Relaxed structures from a DFT study of these cases:
- dicarbonyl(cyclopentadienyl)cobalt adsorbed on a full inhibitor layer of bis(dimethylamino)dimethylsilane (bound by SiMe2(NMe2)2 → SiC6H17N2* + ½ H2; 1.9 per nm²) on bare Ru(0001)
- the reaction CoCp(CO)2 → Co(C5H5)(CO)* + CO* (CoCp(CO)2 = dicarbonyl(cyclopentadienyl)cobalt) at a full inhibitor layer of bis(dimethylamino)dimethylsilane (bound by SiMe2(NMe2)2 → SiC6H17N2* + ½ H2; 1.9 per nm²) on bare Ru(0001)
- the reaction CoCp(CO)2 → CoCp(CO)2* (between the inhibitors; CoCp(CO)2 = dicarbonyl(cyclopentadienyl)cobalt) at a full inhibitor layer of bis(dimethylamino)dimethylsilane (bound by SiMe2(NMe2)2 → SiC6H17N2* + ½ H2; 1.9 per nm²) on bare Ru(0001)
- the reaction CoCp(CO)2 → C7H4CoO2* + H* (by C-H scission; CoCp(CO)2 = dicarbonyl(cyclopentadienyl)cobalt) at a full inhibitor layer of bis(dimethylamino)dimethylsilane (bound by SiMe2(NMe2)2 → SiC6H17N2* + ½ H2; 1.9 per nm²) on bare Ru(0001)
- the reaction [C6H17N2Si]* + CoCp(CO)2 → [C6H17N2Si]Co(C5H5)(CO)* + CO (CoCp(CO)2 = dicarbonyl(cyclopentadienyl)cobalt) at a full inhibitor layer of bis(dimethylamino)dimethylsilane (bound by SiMe2(NMe2)2 → SiC6H17N2* + ½ H2; 1.9 per nm²) on bare Ru(0001)
- dicarbonyl(cyclopentadienyl)cobalt adsorbed on a full inhibitor layer of bis(dimethylamino)dimethylsilane (bound by SiMe2(NMe2)2 → SiC6H17N2* + ½ H2; 1.9 per nm²), less one molecule per cell, on bare Ru(0001)
- the reaction CoCp(CO)2 → Co(C5H5)(CO)* + CO* (CoCp(CO)2 = dicarbonyl(cyclopentadienyl)cobalt) at a full inhibitor layer of bis(dimethylamino)dimethylsilane (bound by SiMe2(NMe2)2 → SiC6H17N2* + ½ H2; 1.9 per nm²), less one molecule per cell, on bare Ru(0001)

They can include metastable forms and reference structures, such as a clean host or a free molecule. Learned potentials proposed many of the starting structures, and made any amorphous part.

A slab (C25CoH56N6O2Ru100Si3), relaxed in r2SCAN+rVV10 with the first 50 atoms held:
193
Lattice="13.485 0 0 -6.7425 11.6784 0 0 0 27.5" pbc="T T F"
Ru 0 1.557 6
Ru 2.697 1.557 6
Ru 5.394 1.557 6
Ru 8.091 1.557 6
Ru 10.788 1.557 6
Ru -1.349 3.893 6
Ru 1.348 3.893 6
Ru 4.045 3.893 6
Ru 6.742 3.893 6
Ru 9.439 3.893 6
Ru -2.697 6.229 6
Ru 0 6.229 6
Ru 2.697 6.229 6
Ru 5.394 6.229 6
Ru 8.091 6.229 6
Ru -4.046 8.564 6
Ru -1.349 8.564 6
Ru 1.348 8.564 6
Ru 4.045 8.564 6
Ru 6.742 8.564 6
Ru -5.394 10.9 6
Ru -2.697 10.9 6
Ru 0 10.9 6
Ru 2.697 10.9 6
Ru 5.394 10.9 6
Ru 1.348 0.779 8.126
Ru 4.045 0.779 8.126
Ru 6.742 0.779 8.126
Ru 9.439 0.779 8.126
Ru 12.136 0.779 8.126
Ru 0 3.114 8.126
Ru 2.697 3.114 8.126
Ru 5.394 3.114 8.126
Ru 8.091 3.114 8.126
Ru 10.788 3.114 8.126
Ru -1.349 5.45 8.126
Ru 1.348 5.45 8.126
Ru 4.045 5.45 8.126
Ru 6.742 5.45 8.126
Ru 9.439 5.45 8.126
Ru -2.697 7.786 8.126
Ru 0 7.786 8.126
Ru 2.697 7.786 8.126
Ru 5.394 7.786 8.126
Ru 8.091 7.786 8.126
Ru -4.046 10.121 8.126
Ru -1.349 10.121 8.126
Ru 1.348 10.121 8.126
Ru 4.045 10.121 8.126
Ru 6.742 10.121 8.126
Ru 2.691 1.555 10.248
Ru 5.395 1.56 10.25
Ru 8.086 1.555 10.24
Ru 2.704 6.221 10.249
Ru 8.086 6.225 10.249
Ru -1.35 8.584 10.213
Ru -5.398 10.907 10.237
Ru 2.697 10.901 10.245
Ru 5.393 10.903 10.246
Ru -0.009 1.562 10.271
Ru 10.801 1.559 10.253
Ru -1.341 3.88 10.253
Ru 1.346 3.887 10.262
Ru 4.059 3.89 10.258
Ru 6.731 3.9 10.274
Ru 9.444 3.891 10.251
Ru -2.702 6.227 10.254
Ru 0.003 6.231 10.254
Ru 5.397 6.22 10.251
Ru -4.049 8.564 10.252
Ru 1.347 8.562 10.261
Ru 4.042 8.566 10.256
Ru 6.742 8.567 10.251
Ru -2.683 10.901 10.254
Ru -0.013 10.896 10.253
Ru 4.044 0.745 12.289
Ru 6.746 0.736 12.289
Ru 1.392 0.772 12.284
Ru 9.398 0.764 12.267
Ru 2.683 3.092 12.274
Ru 8.1 3.103 12.267
Ru 10.74 3.117 12.346
Ru -1.357 5.439 12.279
Ru 1.352 5.474 12.275
Ru 4.016 5.465 12.35
Ru 9.443 5.468 12.279
Ru -2.714 7.789 12.321
Ru 0 7.786 12.323
Ru 2.683 7.796 12.295
Ru 5.383 7.826 12.274
Ru 8.112 7.817 12.279
Ru -4.087 10.147 12.288
Ru 1.384 10.135 12.305
Ru 4.028 10.084 12.288
Ru 6.762 10.094 12.283
Ru 12.134 0.734 12.369
Ru 0.022 3.13 12.408
Ru 5.412 3.087 12.378
Ru 6.768 5.494 12.38
Ru -1.346 10.119 12.414
C -1.401 8.652 13.978
H -0.529 7.869 14.121
H -2.357 7.97 14.124
C 10.439 3.035 14.476
C 3.842 5.567 14.496
N 12.109 0.579 14.629
H 3.37 2.792 14.637
H -1.331 5.057 14.57
H 0.721 0.236 14.735
N 5.457 3.051 14.652
N -0.148 3.285 14.732
N 6.771 5.729 14.655
H 5.661 7.566 14.671
H 7.427 7.738 14.719
H 4.195 10.495 14.709
H 9.997 0.318 14.779
H 4.306 1.299 14.802
H 9.556 2.46 14.776
H 7.533 2.633 14.808
H 2.93 5.079 14.85
H 0.412 5.32 14.81
H 3.776 6.607 14.838
H 6.461 10.472 14.833
H 6.468 1.236 14.877
H 10.324 4.039 14.893
H 8.848 5.964 14.859
H 1.689 10.209 14.93
H -3.651 10.278 14.86
H 8.293 4.295 14.964
H 1.457 1.966 15.14
C 4.244 2.35 15.11
C -0.436 4.688 15.095
C 6.582 7.135 15.081
C 4.178 11.518 15.115
C 6.584 2.278 15.2
Si 11.925 2.277 15.18
Si 5.335 4.776 15.164
C 8.052 5.311 15.245
C 6.535 11.522 15.151
H 1.818 3.683 15.3
C 1.065 2.92 15.483
H 1.652 7.764 15.469
Si -1.259 9.125 15.804
H 0.575 11.277 15.799
C 1.19 10.383 15.903
C -3.491 10.639 15.884
H -3.862 11.67 15.926
H 4.137 2.385 16.205
H -0.602 4.794 16.178
H 6.553 7.212 16.177
N -2.08 10.592 16.23
H 4.184 11.444 16.21
H 6.571 11.554 16.248
H 6.596 2.307 16.3
H 8.031 5.392 16.342
H -1.787 6.716 16.335
N 0.383 9.252 16.306
C 1.191 8.05 16.429
H 0.877 2.881 16.564
H -4.119 10.04 16.568
C -2.045 7.695 16.743
H -3.133 7.793 16.665
H 1.972 10.573 16.65
H 0.588 7.211 16.783
C 11.869 2.212 17.067
C 5.377 4.769 17.055
H 2 8.215 17.151
H 10.903 1.807 17.379
H 5.263 5.799 17.402
H -0.836 1.613 17.541
H -1.553 3.221 17.485
H 4.526 4.213 17.456
H 6.285 4.357 17.503
O 4.89 9.18 17.455
H 4.589 0.522 17.575
C -1.843 11.149 17.55
H -1.775 7.704 17.802
H -0.785 11.09 17.808
H 8.623 6.792 18.049
C 5.857 9.168 18.081
H -2.417 10.631 18.34
O 1.207 0.191 18.552
C -5.806 10.764 18.731
C 8.351 7.32 18.949
Co 7.282 9.122 19.033
H -3.415 8.685 19.281
H 6.314 6.518 19.414
C -4.374 8.309 19.6
C 7.125 7.18 19.677
C 7.159 8.041 20.818
C 8.372 8.76 20.754
H -4.791 9.529 21.439
H 6.385 8.148 21.56

A slab (C25CoH56N6O2Ru100Si3), relaxed in r2SCAN+rVV10 with the first 50 atoms held:
193
Lattice="13.485 0 0 -6.7425 11.6784 0 0 0 27.5" pbc="T T F"
Ru 0 1.557 6
Ru 2.697 1.557 6
Ru 5.394 1.557 6
Ru 8.091 1.557 6
Ru 10.788 1.557 6
Ru -1.349 3.893 6
Ru 1.348 3.893 6
Ru 4.045 3.893 6
Ru 6.742 3.893 6
Ru 9.439 3.893 6
Ru -2.697 6.229 6
Ru 0 6.229 6
Ru 2.697 6.229 6
Ru 5.394 6.229 6
Ru 8.091 6.229 6
Ru -4.046 8.564 6
Ru -1.349 8.564 6
Ru 1.348 8.564 6
Ru 4.045 8.564 6
Ru 6.742 8.564 6
Ru -5.394 10.9 6
Ru -2.697 10.9 6
Ru 0 10.9 6
Ru 2.697 10.9 6
Ru 5.394 10.9 6
Ru 1.348 0.779 8.126
Ru 4.045 0.779 8.126
Ru 6.742 0.779 8.126
Ru 9.439 0.779 8.126
Ru 12.136 0.779 8.126
Ru 0 3.114 8.126
Ru 2.697 3.114 8.126
Ru 5.394 3.114 8.126
Ru 8.091 3.114 8.126
Ru 10.788 3.114 8.126
Ru -1.349 5.45 8.126
Ru 1.348 5.45 8.126
Ru 4.045 5.45 8.126
Ru 6.742 5.45 8.126
Ru 9.439 5.45 8.126
Ru -2.697 7.786 8.126
Ru 0 7.786 8.126
Ru 2.697 7.786 8.126
Ru 5.394 7.786 8.126
Ru 8.091 7.786 8.126
Ru -4.046 10.121 8.126
Ru -1.349 10.121 8.126
Ru 1.348 10.121 8.126
Ru 4.045 10.121 8.126
Ru 6.742 10.121 8.126
Ru 2.692 1.555 10.248
Ru 5.395 1.56 10.249
Ru 8.086 1.555 10.239
Ru 2.705 6.221 10.249
Ru 8.086 6.225 10.25
Ru -1.35 8.583 10.212
Ru -5.399 10.907 10.237
Ru 2.697 10.901 10.245
Ru 5.393 10.903 10.246
Ru -0.009 1.562 10.272
Ru 10.801 1.559 10.253
Ru -1.341 3.88 10.253
Ru 1.346 3.887 10.261
Ru 4.059 3.89 10.258
Ru 6.731 3.9 10.274
Ru 9.444 3.891 10.252
Ru -2.702 6.227 10.252
Ru 0.002 6.231 10.254
Ru 5.399 6.22 10.252
Ru -4.048 8.563 10.252
Ru 1.347 8.561 10.26
Ru 4.042 8.566 10.257
Ru 6.743 8.567 10.251
Ru -2.683 10.9 10.254
Ru -0.013 10.895 10.253
Ru 4.044 0.746 12.289
Ru 6.746 0.733 12.288
Ru 1.392 0.772 12.283
Ru 9.398 0.764 12.266
Ru 2.683 3.09 12.274
Ru 8.1 3.105 12.267
Ru 10.741 3.118 12.346
Ru -1.357 5.439 12.278
Ru 1.351 5.474 12.275
Ru 4.015 5.463 12.347
Ru 9.443 5.468 12.28
Ru -2.714 7.788 12.321
Ru 0 7.787 12.323
Ru 2.682 7.797 12.296
Ru 5.382 7.825 12.275
Ru 8.113 7.818 12.279
Ru -4.087 10.146 12.288
Ru 1.383 10.134 12.304
Ru 4.026 10.084 12.288
Ru 6.762 10.096 12.283
Ru 12.133 0.734 12.37
Ru 0.022 3.129 12.407
Ru 5.408 3.087 12.376
Ru 6.77 5.492 12.384
Ru -1.346 10.118 12.413
C -1.4 8.65 13.978
H -0.524 7.868 14.12
H -2.354 7.964 14.122
C 10.443 3.048 14.478
C 3.828 5.546 14.492
N 12.099 0.58 14.63
N 5.478 3.049 14.646
H -1.306 5.061 14.59
H 5.603 7.559 14.616
H 0.708 0.22 14.743
H 3.4 2.726 14.691
H 7.568 2.704 14.737
N -0.137 3.278 14.729
N 6.754 5.746 14.662
H 7.366 7.768 14.711
H 4.17 10.506 14.706
H 9.984 0.335 14.782
H 4.386 1.262 14.821
H 6.557 1.269 14.843
H 9.56 2.478 14.783
H 2.924 5.036 14.835
H 0.44 5.308 14.813
H 3.739 6.58 14.846
H -3.652 10.281 14.845
H 6.435 10.465 14.835
H 10.333 4.056 14.89
H 8.824 6.023 14.886
H 1.669 10.251 14.951
H 1.461 1.943 15.108
C 4.299 2.31 15.135
H 8.299 4.351 15.065
C -0.41 4.681 15.104
C 6.524 7.154 15.057
C 4.163 11.528 15.115
C 6.644 2.315 15.161
Si 11.928 2.282 15.18
Si 5.329 4.771 15.16
C 6.518 11.513 15.155
H 1.834 3.654 15.292
C 8.034 5.375 15.29
C 1.077 2.894 15.468
H 1.666 7.802 15.46
Si -1.265 9.124 15.803
H 0.541 11.292 15.834
C 1.168 10.405 15.925
C -3.501 10.636 15.872
H -3.873 11.668 15.916
H 4.228 2.337 16.233
H -0.562 4.782 16.189
H 6.459 7.249 16.151
N -2.094 10.587 16.231
H 4.168 11.451 16.21
H 6.693 2.348 16.26
N 0.373 9.26 16.312
H 6.55 11.542 16.252
H 7.989 5.508 16.38
H -1.743 6.712 16.387
C 1.194 8.065 16.422
H 0.895 2.84 16.55
H -4.136 10.033 16.546
H -3.139 7.758 16.59
C -2.056 7.696 16.74
H 1.946 10.595 16.677
H 0.598 7.213 16.754
C 11.876 2.217 17.067
C 5.36 4.758 17.051
H 1.995 8.225 17.154
H 10.91 1.812 17.38
H 4.492 4.223 17.444
H 5.269 5.791 17.4
H -0.829 1.617 17.54
H -1.545 3.225 17.485
H 6.255 4.324 17.505
O 4.911 9.188 17.503
H 4.554 0.496 17.6
C -1.873 11.125 17.562
H -1.855 7.753 17.814
H -0.817 11.067 17.83
H 8.842 6.861 18.103
C 5.881 9.155 18.124
H -2.452 10.593 18.336
O 1.251 0.152 18.546
C -5.763 10.728 18.744
C 8.473 7.342 18.994
Co 7.316 9.09 19.06
H 6.453 6.43 19.28
H -3.396 8.78 19.503
C 7.21 7.119 19.622
C -4.355 8.345 19.736
C 7.122 7.936 20.797
C 8.297 8.708 20.856
H 6.288 7.978 21.479
H -4.952 9.458 21.593

A slab (C25CoH56N6O2Ru100Si3), relaxed in r2SCAN+rVV10 with the first 50 atoms held:
193
Lattice="13.485 0 0 -6.7425 11.6784 0 0 0 27.5" pbc="T T F"
Ru 0 1.557 6
Ru 2.697 1.557 6
Ru 5.394 1.557 6
Ru 8.091 1.557 6
Ru 10.788 1.557 6
Ru -1.349 3.893 6
Ru 1.348 3.893 6
Ru 4.045 3.893 6
Ru 6.742 3.893 6
Ru 9.439 3.893 6
Ru -2.697 6.229 6
Ru 0 6.229 6
Ru 2.697 6.229 6
Ru 5.394 6.229 6
Ru 8.091 6.229 6
Ru -4.046 8.564 6
Ru -1.349 8.564 6
Ru 1.348 8.564 6
Ru 4.045 8.564 6
Ru 6.742 8.564 6
Ru -5.394 10.9 6
Ru -2.697 10.9 6
Ru 0 10.9 6
Ru 2.697 10.9 6
Ru 5.394 10.9 6
Ru 1.348 0.779 8.126
Ru 4.045 0.779 8.126
Ru 6.742 0.779 8.126
Ru 9.439 0.779 8.126
Ru 12.136 0.779 8.126
Ru 0 3.114 8.126
Ru 2.697 3.114 8.126
Ru 5.394 3.114 8.126
Ru 8.091 3.114 8.126
Ru 10.788 3.114 8.126
Ru -1.349 5.45 8.126
Ru 1.348 5.45 8.126
Ru 4.045 5.45 8.126
Ru 6.742 5.45 8.126
Ru 9.439 5.45 8.126
Ru -2.697 7.786 8.126
Ru 0 7.786 8.126
Ru 2.697 7.786 8.126
Ru 5.394 7.786 8.126
Ru 8.091 7.786 8.126
Ru -4.046 10.121 8.126
Ru -1.349 10.121 8.126
Ru 1.348 10.121 8.126
Ru 4.045 10.121 8.126
Ru 6.742 10.121 8.126
Ru 8.081 1.555 10.235
Ru 10.798 1.558 10.228
Ru -1.341 3.874 10.245
Ru 9.45 3.882 10.241
Ru -2.697 6.228 10.24
Ru 0.013 6.242 10.227
Ru 2.709 6.222 10.25
Ru -4.062 8.573 10.241
Ru 4.041 8.566 10.232
Ru 6.751 8.573 10.226
Ru 2.689 10.909 10.249
Ru 0.002 1.563 10.264
Ru 2.688 1.553 10.254
Ru 5.397 1.563 10.258
Ru 1.342 3.879 10.255
Ru 4.051 3.889 10.259
Ru 6.725 3.886 10.271
Ru 5.394 6.212 10.256
Ru 8.09 6.248 10.286
Ru -1.335 8.566 10.25
Ru 1.346 8.573 10.259
Ru -5.385 10.879 10.258
Ru -2.691 10.906 10.275
Ru 0.01 10.9 10.272
Ru 5.398 10.914 10.254
Ru -1.319 5.468 12.242
Ru 1.343 0.77 12.311
Ru 4.024 0.762 12.289
Ru 6.756 0.785 12.284
Ru 9.439 0.803 12.266
Ru 12.151 0.788 12.29
Ru 2.658 3.098 12.277
Ru 8.089 3.103 12.274
Ru 10.746 3.128 12.321
Ru 6.749 5.426 12.302
Ru 9.432 5.396 12.285
Ru 1.361 5.484 12.254
Ru -2.673 7.739 12.292
Ru 2.68 7.762 12.261
Ru 5.335 7.77 12.292
Ru -1.321 10.111 12.333
Ru 4.055 10.166 12.264
Ru -0.037 3.139 12.428
Ru 5.357 3.081 12.407
Ru 4.035 5.434 12.357
Ru 8.058 7.76 12.446
Ru 0.012 7.864 12.357
Ru -4.035 10.158 12.39
Ru 1.435 10.16 12.394
Ru 6.722 10.2 12.384
C -4.029 8.42 13.78
C 6.591 8.668 13.768
C -0.549 8.837 14.243
H -1.102 9.848 14.247
C 10.142 3.749 14.275
H -1.371 5.652 14.256
H 4.058 10.37 14.333
H 4.231 0.939 14.447
H 9.985 4.844 14.417
H 0.444 5.681 14.361
H 6.616 6.062 14.362
O -3.181 7.719 14.41
O 5.636 8.134 14.404
C 3.873 5.511 14.5
H 9.222 3.26 14.633
H 3.465 8.679 14.558
Co -5.382 9.475 14.554
H 9.257 0.544 14.703
H 6.485 1.29 14.667
H 3.077 2.282 14.687
N 5.125 2.843 14.73
N -0.42 3.765 14.71
H 2.82 5.312 14.73
H -1.311 8.185 14.675
N 1.976 10.178 14.726
C -0.47 5.228 14.768
H 4.071 6.538 14.818
H 11.717 0.828 14.867
H 7.992 5.022 14.885
C 3.347 9.707 14.889
C 4.046 1.887 15.001
H 7.216 2.862 15.025
H 1.625 3.81 15.137
H 1.289 0.508 15.151
C 6.354 2.227 15.223
C 7.199 5.696 15.224
H 1.916 6.947 15.192
H 7.629 0.193 15.301
C 1.908 11.523 15.301
Si 11.483 3.216 15.428
H 0.831 2.289 15.55
C 0.718 3.368 15.55
Si 0.758 9.078 15.503
Si 4.817 4.414 15.616
H 7.679 6.593 15.636
C -5.399 11.228 15.642
H -3.208 10.804 15.683
C 11.676 1.41 15.795
H -0.575 5.589 15.8
H 3.688 9.774 15.936
C -4.212 10.497 15.921
H 5.94 10.652 15.88
C 6.98 10.415 16.025
H -1.181 11.084 15.994
H 3.999 1.612 16.065
C 1.624 7.533 16.059
N 6.307 5.067 16.164
H -3.163 5.731 16.215
H 12.597 1.218 16.345
H 6.301 1.999 16.298
H 2.279 11.527 16.336
H 10.849 1.045 16.404
C -4.589 9.241 16.486
H 0.592 3.724 16.584
H 2.531 7.723 16.635
C 7.486 9.192 16.55
H 0.952 6.93 16.674
H -3.908 8.443 16.742
H 6.883 8.356 16.874
H 2.875 3.637 16.997
N -2.212 3.998 16.967
N 0.144 9.779 16.963
C -0.838 10.836 17
C -2.754 5.332 17.143
C 3.891 3.975 17.193
H 7.829 3.992 17.183
H 6.32 0.075 17.444
C 6.994 4.686 17.379
H -1.986 6.039 17.498
H -1.715 10.551 17.598
H 4.378 3.202 17.793
H 3.823 4.877 17.808
H 9.928 5.327 17.892
H 7.423 5.574 17.864
H -1.296 2.475 18.099
H 6.316 4.213 18.087
C -1.704 3.477 18.22
H 1.405 8.715 18.272
C 0.701 9.545 18.28
H -0.909 4.117 18.634
H 1.225 10.434 18.663
H 10.984 3.428 18.975
H -0.093 9.304 18.999

A slab (C18H51N6Ru100Si3), relaxed in r2SCAN+rVV10 with the first 50 atoms held:
178
Lattice="13.485 0 0 -6.7425 11.6784 0 0 0 25" pbc="T T F"
Ru 0 1.557 6
Ru 2.697 1.557 6
Ru 5.394 1.557 6
Ru 8.091 1.557 6
Ru 10.788 1.557 6
Ru -1.349 3.893 6
Ru 1.348 3.893 6
Ru 4.045 3.893 6
Ru 6.742 3.893 6
Ru 9.439 3.893 6
Ru -2.697 6.229 6
Ru 0 6.229 6
Ru 2.697 6.229 6
Ru 5.394 6.229 6
Ru 8.091 6.229 6
Ru -4.046 8.564 6
Ru -1.349 8.564 6
Ru 1.348 8.564 6
Ru 4.045 8.564 6
Ru 6.742 8.564 6
Ru -5.394 10.9 6
Ru -2.697 10.9 6
Ru 0 10.9 6
Ru 2.697 10.9 6
Ru 5.394 10.9 6
Ru 1.348 0.779 8.126
Ru 4.045 0.779 8.126
Ru 6.742 0.779 8.126
Ru 9.439 0.779 8.126
Ru 12.136 0.779 8.126
Ru 0 3.114 8.126
Ru 2.697 3.114 8.126
Ru 5.394 3.114 8.126
Ru 8.091 3.114 8.126
Ru 10.788 3.114 8.126
Ru -1.349 5.45 8.126
Ru 1.348 5.45 8.126
Ru 4.045 5.45 8.126
Ru 6.742 5.45 8.126
Ru 9.439 5.45 8.126
Ru -2.697 7.786 8.126
Ru 0 7.786 8.126
Ru 2.697 7.786 8.126
Ru 5.394 7.786 8.126
Ru 8.091 7.786 8.126
Ru -4.046 10.121 8.126
Ru -1.349 10.121 8.126
Ru 1.348 10.121 8.126
Ru 4.045 10.121 8.126
Ru 6.742 10.121 8.126
Ru 5.403 1.564 10.247
Ru 10.787 1.554 10.227
Ru -1.342 3.875 10.248
Ru 4.061 3.884 10.222
Ru 9.441 3.888 10.249
Ru -2.701 6.245 10.25
Ru 0.015 6.232 10.241
Ru -1.339 8.559 10.225
Ru 4.045 8.565 10.245
Ru -2.701 10.907 10.243
Ru -0.008 1.562 10.257
Ru 2.693 1.562 10.254
Ru 8.091 1.557 10.25
Ru 1.342 3.884 10.271
Ru 6.739 3.898 10.251
Ru 2.7 6.231 10.263
Ru 5.398 6.229 10.261
Ru 8.087 6.233 10.254
Ru -4.042 8.566 10.258
Ru 1.353 8.57 10.262
Ru 6.744 8.567 10.253
Ru -5.394 10.899 10.258
Ru 0.009 10.902 10.264
Ru 2.692 10.902 10.257
Ru 5.396 10.902 10.261
Ru 1.349 0.757 12.296
Ru 4.037 0.75 12.292
Ru 6.723 0.815 12.289
Ru 9.453 0.81 12.283
Ru 12.127 0.763 12.287
Ru 2.726 3.111 12.307
Ru 8.067 3.102 12.313
Ru 10.781 3.162 12.326
Ru -1.357 5.442 12.274
Ru 9.428 5.449 12.301
Ru 1.337 5.49 12.286
Ru 4.05 5.454 12.332
Ru 6.762 5.492 12.297
Ru -2.702 7.815 12.313
Ru 2.713 7.759 12.292
Ru 5.401 7.798 12.3
Ru 8.08 7.801 12.306
Ru -4.075 10.142 12.298
Ru -1.361 10.117 12.304
Ru 4.074 10.133 12.298
Ru 6.754 10.116 12.306
Ru 0.003 3.095 12.416
Ru 5.4 3.115 12.384
Ru 0.001 7.803 12.354
Ru 1.38 10.132 12.378
C 4.21 3.833 14.009
C -2.575 4.487 14.025
H -1.767 5.309 14.129
C -1.029 8.649 14.063
H 3.192 3.33 14.201
H 3.978 4.964 14.175
H -1.434 9.742 14.158
H 8.095 3.581 14.446
H 9.998 4.994 14.423
H -1.889 8.057 14.454
H 8.421 0.561 14.649
H 3.475 10.692 14.64
H 11.07 1.001 14.705
H 3.792 1.213 14.671
N -0.112 3.168 14.741
N 1.435 10.153 14.709
H 0.171 5.262 14.835
H 6.744 0.041 14.869
H 1.657 4.323 14.889
H 7.283 6.001 14.906
H 3.191 8.957 14.856
H 0.052 1.063 14.982
H 1.579 1.941 15.013
H 1.94 6.956 15.06
C 2.836 9.949 15.135
C 1.038 11.503 15.147
C 0.621 4.35 15.231
C 0.535 1.976 15.331
Si -1.851 3.328 15.289
Si 0.313 8.859 15.334
C 7.768 3.416 15.513
C 10.987 1.615 15.607
H 7.544 2.358 15.623
H -2.087 11.66 15.591
C 4.16 0.956 15.673
Si 5.022 3.62 15.708
H 9.932 1.663 15.883
N 6.634 4.214 15.863
C 6.927 5.634 15.886
C 1.38 7.431 15.871
H -2.055 6.097 16.008
H 8.638 3.682 16.131
H 6.041 6.214 16.147
N 5.076 1.959 16.164
H -2.461 9.34 16.156
H 2.953 10.088 16.22
H 1.141 11.617 16.235
H 3.282 0.821 16.327
H 0.612 4.391 16.329
H 0.738 6.681 16.335
H 11.528 1.108 16.409
H 0.505 2.014 16.431
H 3.791 5.647 16.572
H 7.713 5.849 16.623
H 2.088 7.756 16.637
N -1.958 4.147 16.816
N -0.447 9.463 16.779
C 3.983 4.625 16.91
H 3.009 4.143 17.036
C -2.002 5.587 16.97
C -1.866 9.363 17.069
H 6.073 0.651 17.465
C 5.576 1.628 17.486
H -1.114 5.964 17.5
H -2.882 5.891 17.554
H -2.102 8.462 17.657
H -2.197 10.229 17.655
H 6.299 2.375 17.821
H 1.387 9.691 17.793
H 4.46 4.677 17.892
H 11.64 2.419 18.015
C 0.325 9.557 18.004
C -1.82 3.502 18.107
H 4.77 1.571 18.235
H -0.878 3.781 18.603
H 0.219 8.661 18.636
H -0.003 10.418 18.601
H 10.847 3.8 18.778
